Relaxed structures from a DFT study of one Ne atom on free-standing monolayer 1H-MoS2 with O in place of one S of the upper face

They can include metastable forms, forms that only their symmetry keeps from distorting, and reference structures, such as a clean host or a free molecule. Many lattices were held, and may come from another functional. Learned potentials proposed many of the starting structures, and made any amorphous part.

A sheet (27 Mo, 1 Ne, 1 O and 53 S atoms), relaxed in r2SCAN+rVV10:
82
Lattice="14.2902 8.2505 0 -14.2902 8.2505 0 0 0 17" pbc="T T F"
S 0 0 5.712
S -1.598 2.744 5.86
S 1.598 2.744 5.86
S -4.768 2.753 5.896
S 4.769 2.753 5.895
S -9.523 5.498 5.889
S -6.35 5.502 5.908
S -3.177 5.497 5.903
S 0 5.505 5.889
S 3.178 5.498 5.903
S 6.351 5.502 5.908
S 9.523 5.498 5.889
S -1.589 8.25 5.908
S -11.115 8.262 5.86
S -7.94 8.254 5.903
S -4.763 8.25 5.913
S 1.59 8.25 5.908
S 4.764 8.25 5.913
S 7.941 8.254 5.903
S 11.115 8.262 5.86
S -6.35 10.999 5.908
S -3.172 11.001 5.903
S 0 10.995 5.895
S 3.172 11.001 5.903
S 6.35 10.999 5.908
S -1.577 13.746 5.86
S 1.578 13.745 5.86
Mo -1.523 0.879 7.368
Mo 1.524 0.88 7.367
Mo -3.167 3.65 7.449
Mo 0 3.646 7.422
Mo 3.168 3.65 7.448
Mo -11.132 6.428 7.422
Mo 11.133 6.428 7.422
Mo -9.546 9.169 7.448
Mo 9.546 9.169 7.449
Mo -1.577 11.933 7.448
Mo 1.577 11.933 7.448
Mo 0 14.742 7.368
Mo -6.35 3.667 7.464
Mo 6.351 3.667 7.464
Mo -7.947 6.42 7.46
Mo -4.761 6.413 7.468
Mo -1.586 6.409 7.46
Mo 1.586 6.409 7.46
Mo 4.762 6.413 7.468
Mo 7.947 6.42 7.46
Mo -6.355 9.168 7.468
Mo -3.173 9.171 7.468
Mo 0 9.168 7.464
Mo 3.173 9.171 7.468
Mo 6.356 9.168 7.469
Mo -4.757 11.923 7.46
Mo 4.757 11.923 7.46
O 0.001 0 8.453
S -4.749 2.742 9.015
S -1.554 2.681 8.975
S 1.555 2.681 8.975
S 4.75 2.742 9.015
S -9.556 5.517 9.005
S -6.357 5.501 9.023
S -3.166 5.479 9.018
S 0 5.467 9.006
S 3.167 5.479 9.018
S 6.358 5.501 9.023
S 9.556 5.517 9.006
S -1.585 8.245 9.023
S 1.585 8.245 9.023
S -11.191 8.257 8.975
S -7.962 8.254 9.018
S -4.763 8.251 9.027
S 4.763 8.251 9.027
S 7.962 8.254 9.018
S 11.192 8.257 8.975
S -6.347 11.006 9.023
S -3.161 11.019 9.018
S 0 11.017 9.014
S 3.161 11.019 9.018
S 6.347 11.006 9.023
S -1.544 13.814 8.975
S 1.544 13.814 8.975
Ne 14.27 8.243 11.288

A sheet (27 Mo, 1 Ne, 1 O and 53 S atoms), relaxed in r2SCAN+rVV10:
82
Lattice="14.2902 8.2505 0 -14.2902 8.2505 0 0 0 17" pbc="T T F"
S 0 16.496 5.71
S -1.597 2.738 5.855
S 1.597 2.738 5.855
S -6.352 5.497 5.9
S -3.178 5.492 5.895
S 0 5.499 5.881
S 3.177 5.492 5.895
S 6.351 5.498 5.9
S -7.942 8.249 5.896
S -4.765 8.246 5.904
S -1.591 8.245 5.899
S 1.59 8.245 5.899
S 4.764 8.246 5.904
S 7.941 8.249 5.896
S -11.117 8.257 5.855
S 11.116 8.257 5.856
S -9.523 10.998 5.889
S -6.35 10.995 5.9
S -3.173 10.997 5.895
S -0.001 10.991 5.888
S 3.172 10.997 5.895
S 6.35 10.995 5.9
S 9.522 10.998 5.889
S -4.767 13.745 5.882
S -1.577 13.742 5.856
S 1.576 13.742 5.855
S 4.766 13.744 5.881
Mo -3.168 3.645 7.442
Mo 0 3.642 7.416
Mo 3.168 3.645 7.442
Mo -12.767 9.126 7.364
Mo 12.766 9.125 7.365
Mo -9.546 9.164 7.442
Mo 9.546 9.165 7.443
Mo -1.577 11.927 7.442
Mo 1.576 11.927 7.441
Mo -3.159 14.672 7.417
Mo 0 14.737 7.365
Mo 3.158 14.672 7.417
Mo -7.948 6.415 7.452
Mo -4.762 6.409 7.46
Mo -1.586 6.404 7.451
Mo 1.586 6.404 7.452
Mo 4.762 6.409 7.46
Mo 7.947 6.415 7.453
Mo -6.356 9.163 7.46
Mo -3.174 9.166 7.459
Mo 0 9.163 7.455
Mo 3.173 9.166 7.459
Mo 6.356 9.163 7.46
Mo -7.94 11.912 7.457
Mo -4.758 11.918 7.452
Mo 4.757 11.919 7.452
Mo 7.94 11.912 7.456
O -0.001 16.497 8.452
S -1.555 2.678 8.97
S 1.555 2.678 8.97
S -6.358 5.497 9.015
S -3.167 5.475 9.01
S 0 5.464 8.998
S 3.167 5.475 9.01
S 6.357 5.497 9.015
S -7.962 8.249 9.011
S -4.764 8.246 9.018
S -1.586 8.24 9.014
S 1.585 8.24 9.014
S 4.763 8.246 9.019
S 7.961 8.249 9.011
S -11.19 8.251 8.97
S 11.19 8.251 8.971
S -9.54 10.989 9.008
S -6.348 11.001 9.015
S -3.162 11.013 9.01
S 0 11.01 9.007
S 3.161 11.014 9.01
S 6.347 11.001 9.015
S 9.54 10.989 9.008
S -4.736 13.762 9
S -1.545 13.807 8.97
S 1.545 13.807 8.97
S 4.736 13.762 8.999
Ne 0.019 15.877 11.29

A sheet (27 Mo, 1 Ne, 1 O and 53 S atoms), relaxed in r2SCAN+rVV10:
82
Lattice="14.2902 8.2505 0 -14.2902 8.2505 0 0 0 17" pbc="T T F"
Ne 0.001 14.421 5.402
S -0.001 0.007 8.287
S -1.598 2.752 8.433
S 1.597 2.752 8.433
S -11.116 8.272 8.432
S 11.115 8.272 8.432
S -1.577 13.755 8.433
S 1.576 13.756 8.433
S -4.769 2.762 8.468
S 4.768 2.762 8.468
S -9.524 5.506 8.46
S -6.351 5.51 8.479
S -3.178 5.506 8.474
S 0 5.514 8.461
S 3.177 5.506 8.474
S 6.35 5.51 8.479
S 9.523 5.506 8.46
S -7.942 8.262 8.475
S -4.765 8.259 8.484
S -1.59 8.259 8.479
S 1.589 8.259 8.479
S 4.764 8.259 8.484
S 7.941 8.262 8.475
S -6.351 11.008 8.479
S -3.173 11.01 8.474
S -0.001 11.003 8.466
S 3.172 11.01 8.474
S 6.35 11.008 8.479
Mo -1.524 0.888 9.942
Mo 1.523 0.888 9.942
Mo -0.001 14.75 9.94
Mo -6.351 3.675 10.036
Mo -3.169 3.659 10.021
Mo -0.001 3.656 9.994
Mo 3.168 3.659 10.021
Mo 6.35 3.675 10.036
Mo -11.132 6.437 9.994
Mo -7.948 6.428 10.031
Mo -4.762 6.421 10.04
Mo -1.587 6.417 10.031
Mo 1.586 6.417 10.031
Mo 4.761 6.422 10.04
Mo 7.947 6.428 10.031
Mo 11.131 6.436 9.994
Mo -9.546 9.178 10.02
Mo -6.357 9.176 10.039
Mo -3.174 9.179 10.039
Mo -0.001 9.176 10.036
Mo 3.173 9.179 10.039
Mo 6.355 9.176 10.04
Mo 9.545 9.178 10.021
Mo -4.758 11.932 10.031
Mo -1.578 11.941 10.02
Mo 1.576 11.941 10.02
Mo 4.756 11.932 10.031
O -0.001 0.008 11.031
S -1.556 2.691 11.547
S 1.555 2.691 11.547
S -11.19 8.265 11.547
S 11.189 8.265 11.547
S -1.545 13.821 11.546
S 1.544 13.822 11.546
S -4.751 2.752 11.587
S 4.749 2.751 11.587
S -9.557 5.525 11.577
S -6.358 5.51 11.595
S -3.168 5.488 11.59
S 0 5.477 11.577
S 3.167 5.488 11.59
S 6.357 5.51 11.595
S 9.555 5.525 11.577
S -7.962 8.262 11.59
S -4.764 8.259 11.598
S -1.586 8.253 11.594
S 1.585 8.254 11.595
S 4.763 8.259 11.598
S 7.961 8.262 11.59
S -6.348 11.014 11.595
S -3.163 11.027 11.589
S -0.001 11.024 11.586
S 3.161 11.027 11.59
S 6.347 11.014 11.595

A sheet (27 Mo, 1 Ne, 1 O and 53 S atoms), relaxed in r2SCAN+rVV10:
82
Lattice="14.2902 8.2505 0 -14.2902 8.2505 0 0 0 17" pbc="T T F"
Ne -0.052 14.614 5.428
S 0.001 0.002 8.265
S -1.596 2.743 8.409
S 1.598 2.743 8.409
S -4.767 2.753 8.442
S 4.768 2.754 8.441
S -9.523 5.5 8.435
S -3.176 5.498 8.449
S 0.001 5.505 8.435
S 3.178 5.498 8.449
S 9.524 5.499 8.435
S -11.117 8.263 8.409
S -7.941 8.254 8.449
S 7.942 8.254 8.449
S 11.118 8.263 8.409
S -3.172 11.002 8.448
S 0 10.997 8.441
S 3.173 11.002 8.448
S -1.576 13.748 8.409
S 1.577 13.748 8.409
S -6.35 5.503 8.453
S 6.351 5.503 8.453
S -4.763 8.251 8.457
S -1.589 8.251 8.452
S 1.59 8.251 8.452
S 4.764 8.251 8.457
S -6.349 11 8.453
S 6.35 11.001 8.453
Mo -1.523 0.88 9.92
Mo 1.524 0.881 9.92
Mo 0 14.743 9.919
Mo 0.001 3.648 9.971
Mo -6.351 3.668 10.009
Mo -3.167 3.651 9.996
Mo 3.169 3.651 9.995
Mo 6.351 3.667 10.009
Mo -11.131 6.428 9.971
Mo -7.947 6.421 10.005
Mo -4.761 6.414 10.013
Mo -1.585 6.41 10.005
Mo 1.587 6.41 10.005
Mo 4.762 6.414 10.013
Mo 7.948 6.42 10.006
Mo 11.132 6.427 9.97
Mo -9.545 9.17 9.995
Mo -6.355 9.168 10.013
Mo -3.173 9.172 10.013
Mo 0.001 9.169 10.009
Mo 3.174 9.172 10.013
Mo 6.356 9.169 10.013
Mo 9.546 9.17 9.996
Mo -4.757 11.924 10.005
Mo -1.576 11.933 9.995
Mo 1.577 11.934 9.995
Mo 4.758 11.924 10.005
O 0 0.001 11.01
S -1.555 2.684 11.524
S 1.557 2.684 11.524
S -11.188 8.257 11.524
S 11.19 8.256 11.524
S -1.545 13.813 11.523
S 1.546 13.813 11.523
S -4.75 2.744 11.561
S 4.752 2.744 11.561
S -9.554 5.517 11.552
S -6.357 5.502 11.568
S -3.167 5.481 11.564
S 0.001 5.47 11.553
S 3.168 5.481 11.564
S 6.358 5.502 11.568
S 9.555 5.517 11.552
S -1.585 8.246 11.568
S 1.586 8.246 11.568
S -7.961 8.254 11.564
S -4.763 8.251 11.572
S 4.764 8.251 11.572
S 7.961 8.254 11.564
S -6.347 11.006 11.568
S -3.161 11.019 11.564
S 0.001 11.016 11.56
S 3.162 11.019 11.564
S 6.348 11.007 11.568
